Relaxed structures from a DFT study of CH2CHO adsorbed on Mo(321)

They can include metastable forms and reference structures, such as a clean host or a free molecule. Learned potentials proposed many of the starting structures, and made any amorphous part.

A slab (C2H3Mo66O), relaxed in rev-vdW-DF2 with the first 30 atoms held:
72
Lattice="9.9571 0 0 -1.9914 11.1768 0 0 0 25" pbc="T T F"
Mo 0 0 6
Mo 7.966 1.863 6
Mo 5.974 3.726 6
Mo 3.983 5.588 6
Mo 1.991 7.451 6
Mo 0 9.314 6
Mo 2.987 0.532 6.841
Mo 0.996 2.395 6.841
Mo 8.961 4.258 6.841
Mo 6.97 6.121 6.841
Mo 4.978 7.983 6.841
Mo 2.987 9.846 6.841
Mo 5.974 1.065 7.683
Mo 3.983 2.927 7.683
Mo 1.991 4.79 7.683
Mo 0 6.653 7.683
Mo 7.966 8.516 7.683
Mo 5.974 10.379 7.683
Mo 8.961 1.597 8.525
Mo 6.97 3.46 8.525
Mo 4.978 5.322 8.525
Mo 2.987 7.185 8.525
Mo 0.996 9.048 8.525
Mo -0.996 10.911 8.525
Mo 3.983 0.266 9.366
Mo 1.991 2.129 9.366
Mo 0 3.992 9.366
Mo 7.966 5.854 9.366
Mo 5.974 7.717 9.366
Mo 3.983 9.58 9.366
Mo 6.99 0.793 10.215
Mo 4.995 2.648 10.219
Mo 3.01 4.524 10.218
Mo 1.02 6.387 10.215
Mo -0.974 8.245 10.223
Mo 6.986 10.108 10.217
Mo 0.025 10.627 11.023
Mo 0.041 1.309 11.068
Mo 8.006 3.168 11.068
Mo 6.008 5.029 11.069
Mo 4.015 6.902 11.082
Mo 2.033 8.768 11.085
Mo 2.998 1.851 11.88
Mo 1.042 3.721 11.9
Mo -0.957 5.561 11.899
Mo 7.004 7.426 11.903
Mo 5.024 9.292 11.902
Mo 3.019 11.168 11.922
Mo 0.011 7.96 12.738
Mo 8.017 0.519 12.772
Mo 5.983 2.368 12.774
Mo 4.013 4.215 12.778
Mo 2.01 6.115 12.789
Mo 8.005 9.838 12.758
Mo 0.995 1.117 13.464
Mo 8.932 2.967 13.484
Mo 6.934 4.793 13.478
Mo 4.949 6.68 13.493
Mo 1.004 10.415 13.518
Mo 2.97 8.527 13.556
Mo 2.007 3.426 14.237
Mo -0.035 5.293 14.22
Mo 7.947 7.141 14.201
Mo 5.975 9.037 14.23
Mo 4.069 10.883 14.239
Mo 3.959 1.592 14.337
C 1.657 9.412 15.445
H 2.633 8.9 15.708
H 0.818 8.828 15.841
C 1.618 10.825 15.807
O 4.797 0.384 15.862
H 0.869 11.162 16.534

A slab (C2H3Mo66O), relaxed in rev-vdW-DF2 with the first 30 atoms held:
72
Lattice="9.9571 0 0 -1.9914 11.1768 0 0 0 25" pbc="T T F"
Mo 0 0 6
Mo 7.966 1.863 6
Mo 5.974 3.726 6
Mo 3.983 5.588 6
Mo 1.991 7.451 6
Mo 0 9.314 6
Mo 2.987 0.532 6.841
Mo 0.996 2.395 6.841
Mo 8.961 4.258 6.841
Mo 6.97 6.121 6.841
Mo 4.978 7.983 6.841
Mo 2.987 9.846 6.841
Mo 5.974 1.065 7.683
Mo 3.983 2.927 7.683
Mo 1.991 4.79 7.683
Mo 0 6.653 7.683
Mo 7.966 8.516 7.683
Mo 5.974 10.379 7.683
Mo 8.961 1.597 8.525
Mo 6.97 3.46 8.525
Mo 4.978 5.322 8.525
Mo 2.987 7.185 8.525
Mo 0.996 9.048 8.525
Mo -0.996 10.911 8.525
Mo 3.983 0.266 9.366
Mo 1.991 2.129 9.366
Mo 0 3.992 9.366
Mo 7.966 5.854 9.366
Mo 5.974 7.717 9.366
Mo 3.983 9.58 9.366
Mo 6.994 0.8 10.223
Mo 4.999 2.658 10.221
Mo 3.009 4.516 10.216
Mo 1.013 6.379 10.219
Mo -0.973 8.249 10.214
Mo 6.994 10.111 10.216
Mo 7.991 3.177 11.041
Mo 0.04 1.315 11.078
Mo 6.016 5.029 11.072
Mo 4.025 6.894 11.068
Mo 2.028 8.755 11.066
Mo 0.037 10.626 11.071
Mo 3.021 1.85 11.917
Mo 1.009 3.724 11.889
Mo -0.979 5.585 11.887
Mo 7.012 7.437 11.905
Mo 5.014 9.292 11.897
Mo 3.018 11.156 11.903
Mo 7.974 0.517 12.747
Mo 5.999 2.385 12.777
Mo 4.03 4.258 12.782
Mo 2.012 6.09 12.765
Mo 0.028 7.951 12.776
Mo 7.984 9.848 12.777
Mo 0.971 1.059 13.511
Mo 8.973 2.96 13.489
Mo 6.979 4.83 13.478
Mo 4.955 6.691 13.484
Mo 2.955 8.516 13.474
Mo 0.971 10.401 13.485
Mo 3.968 1.574 14.237
Mo 7.978 7.16 14.245
Mo 5.938 9.034 14.211
Mo 3.954 10.877 14.211
Mo 1.985 3.428 14.27
Mo -0.037 5.391 14.332
C 0.085 2.18 15.47
H 8.945 2.515 15.542
H 0.14 1.141 15.852
O 0.854 4.417 15.937
C 0.988 3.078 16.187
H 1.487 2.816 17.125

A slab (C2H3Mo66O), relaxed in rev-vdW-DF2 with the first 30 atoms held:
72
Lattice="9.9571 0 0 -1.9914 11.1768 0 0 0 25" pbc="T T F"
Mo 0 0 6
Mo 7.966 1.863 6
Mo 5.974 3.726 6
Mo 3.983 5.588 6
Mo 1.991 7.451 6
Mo 0 9.314 6
Mo 2.987 0.532 6.841
Mo 0.996 2.395 6.841
Mo 8.961 4.258 6.841
Mo 6.97 6.121 6.841
Mo 4.978 7.983 6.841
Mo 2.987 9.846 6.841
Mo 5.974 1.065 7.683
Mo 3.983 2.927 7.683
Mo 1.991 4.79 7.683
Mo 0 6.653 7.683
Mo 7.966 8.516 7.683
Mo 5.974 10.379 7.683
Mo 8.961 1.597 8.525
Mo 6.97 3.46 8.525
Mo 4.978 5.322 8.525
Mo 2.987 7.185 8.525
Mo 0.996 9.048 8.525
Mo -0.996 10.911 8.525
Mo 3.983 0.266 9.366
Mo 1.991 2.129 9.366
Mo 0 3.992 9.366
Mo 7.966 5.854 9.366
Mo 5.974 7.717 9.366
Mo 3.983 9.58 9.366
Mo 6.996 0.798 10.223
Mo 5.006 2.655 10.208
Mo 3.005 4.52 10.208
Mo 1.018 6.384 10.21
Mo -0.994 8.253 10.232
Mo 6.995 10.098 10.22
Mo 0.042 1.291 11.079
Mo 8.008 3.172 11.067
Mo 6.021 5.035 11.066
Mo 4.027 6.899 11.068
Mo 2.022 8.758 11.066
Mo 0.039 10.617 11.073
Mo 3.034 1.838 11.904
Mo 1.035 3.713 11.897
Mo -0.964 5.554 11.887
Mo 6.988 7.439 11.935
Mo 4.997 9.312 11.881
Mo 3.026 11.158 11.896
Mo 4.012 4.247 12.745
Mo 7.977 0.521 12.754
Mo 5.993 2.385 12.777
Mo 2.008 6.111 12.766
Mo 0.012 7.918 12.757
Mo 7.972 9.863 12.886
Mo 1.032 1.152 13.504
Mo 8.932 2.965 13.489
Mo 6.947 4.804 13.493
Mo 4.934 6.658 13.471
Mo 2.964 8.521 13.476
Mo 0.968 10.345 13.504
Mo 3.983 1.606 14.215
Mo 2 3.463 14.224
Mo -0.022 5.295 14.231
Mo 3.953 10.883 14.215
Mo 8.01 7.134 14.261
Mo 5.9 9.067 14.3
C -0.948 10.505 14.956
C 7.708 9.86 15.302
H 1 0.36 15.447
H -0.069 9.974 15.425
O 7.557 8.544 15.734
H 7.073 10.551 15.897

A slab (C2H3Mo66O), relaxed in rev-vdW-DF2 with the first 30 atoms held:
72
Lattice="9.9571 0 0 -1.9914 11.1768 0 0 0 25" pbc="T T F"
Mo 0 0 6
Mo 7.966 1.863 6
Mo 5.974 3.726 6
Mo 3.983 5.588 6
Mo 1.991 7.451 6
Mo 0 9.314 6
Mo 2.987 0.532 6.841
Mo 0.996 2.395 6.841
Mo 8.961 4.258 6.841
Mo 6.97 6.121 6.841
Mo 4.978 7.983 6.841
Mo 2.987 9.846 6.841
Mo 5.974 1.065 7.683
Mo 3.983 2.927 7.683
Mo 1.991 4.79 7.683
Mo 0 6.653 7.683
Mo 7.966 8.516 7.683
Mo 5.974 10.379 7.683
Mo 8.961 1.597 8.525
Mo 6.97 3.46 8.525
Mo 4.978 5.322 8.525
Mo 2.987 7.185 8.525
Mo 0.996 9.048 8.525
Mo -0.996 10.911 8.525
Mo 3.983 0.266 9.366
Mo 1.991 2.129 9.366
Mo 0 3.992 9.366
Mo 7.966 5.854 9.366
Mo 5.974 7.717 9.366
Mo 3.983 9.58 9.366
Mo 6.989 0.794 10.21
Mo 4.994 2.663 10.211
Mo 3.003 4.526 10.218
Mo 1.007 6.381 10.242
Mo -0.966 8.232 10.21
Mo 6.992 10.108 10.209
Mo 0.033 1.307 11.061
Mo 8.001 3.17 11.065
Mo 6.008 5.037 11.066
Mo 4.011 6.904 11.081
Mo 2.036 8.752 11.069
Mo 0.04 10.608 11.072
Mo 3.026 1.853 11.899
Mo 1.03 3.689 11.893
Mo -0.986 5.575 11.925
Mo 6.991 7.458 11.873
Mo 5.032 9.317 11.889
Mo 3.023 11.16 11.899
Mo 7.978 0.514 12.764
Mo 5.991 2.384 12.759
Mo 3.993 4.258 12.781
Mo 2.018 6.093 12.796
Mo 7.985 9.816 12.757
Mo 0.019 7.963 12.887
Mo 0.95 1.102 13.484
Mo 8.919 2.932 13.501
Mo 6.943 4.811 13.46
Mo 5.008 6.675 13.464
Mo 2.951 8.558 13.511
Mo 0.961 10.471 13.464
Mo 3.971 1.589 14.224
Mo 1.943 3.39 14.236
Mo 5.993 9.014 14.229
Mo 3.95 10.899 14.21
Mo -0.037 5.177 14.27
Mo 7.937 7.26 14.328
C 1.504 7.349 14.854
C 0.097 7.738 15.246
H 1.765 6.372 15.351
H 2.236 8.072 15.372
O -0.646 6.617 15.749
H 0.015 8.607 15.916

A slab (C2H3Mo66O), relaxed in rev-vdW-DF2 with the first 30 atoms held:
72
Lattice="9.9571 0 0 -1.9914 11.1768 0 0 0 25" pbc="T T F"
Mo 0 0 6
Mo 7.966 1.863 6
Mo 5.974 3.726 6
Mo 3.983 5.588 6
Mo 1.991 7.451 6
Mo 0 9.314 6
Mo 2.987 0.532 6.841
Mo 0.996 2.395 6.841
Mo 8.961 4.258 6.841
Mo 6.97 6.121 6.841
Mo 4.978 7.983 6.841
Mo 2.987 9.846 6.841
Mo 5.974 1.065 7.683
Mo 3.983 2.927 7.683
Mo 1.991 4.79 7.683
Mo 0 6.653 7.683
Mo 7.966 8.516 7.683
Mo 5.974 10.379 7.683
Mo 8.961 1.597 8.525
Mo 6.97 3.46 8.525
Mo 4.978 5.322 8.525
Mo 2.987 7.185 8.525
Mo 0.996 9.048 8.525
Mo -0.996 10.911 8.525
Mo 3.983 0.266 9.366
Mo 1.991 2.129 9.366
Mo 0 3.992 9.366
Mo 7.966 5.854 9.366
Mo 5.974 7.717 9.366
Mo 3.983 9.58 9.366
Mo 6.993 0.797 10.219
Mo 4.993 2.654 10.223
Mo 3.005 4.515 10.217
Mo 1.013 6.388 10.215
Mo -0.973 8.247 10.218
Mo 6.992 10.109 10.216
Mo 0.042 1.307 11.069
Mo 8 3.17 11.067
Mo 6.014 5.026 11.07
Mo 4.022 6.892 11.067
Mo 2.03 8.759 11.068
Mo 0.048 10.624 11.07
Mo 3.013 1.855 11.916
Mo 1.001 3.73 11.857
Mo -0.97 5.586 11.892
Mo 7.007 7.43 11.904
Mo 5.014 9.296 11.904
Mo 3.023 11.162 11.908
Mo 7.979 0.519 12.773
Mo 5.978 2.369 12.795
Mo 3.98 4.238 12.778
Mo 2.003 6.091 12.759
Mo 0.014 7.966 12.774
Mo 7.986 9.833 12.763
Mo 0.963 1.082 13.452
Mo 8.971 2.967 13.461
Mo 6.952 4.82 13.477
Mo 4.951 6.673 13.468
Mo 2.956 8.545 13.478
Mo 0.974 10.418 13.485
Mo 7.947 7.161 14.224
Mo 5.96 9.018 14.22
Mo 3.971 10.873 14.232
Mo 3.999 1.571 14.303
Mo 2 3.478 14.319
Mo 0.022 5.301 14.26
O 3.127 2.632 15.961
C 3.028 3.974 16.198
H 3.948 4.567 16.198
C 1.718 4.499 16.396
H 1.663 5.568 16.628
H 0.988 3.864 16.911
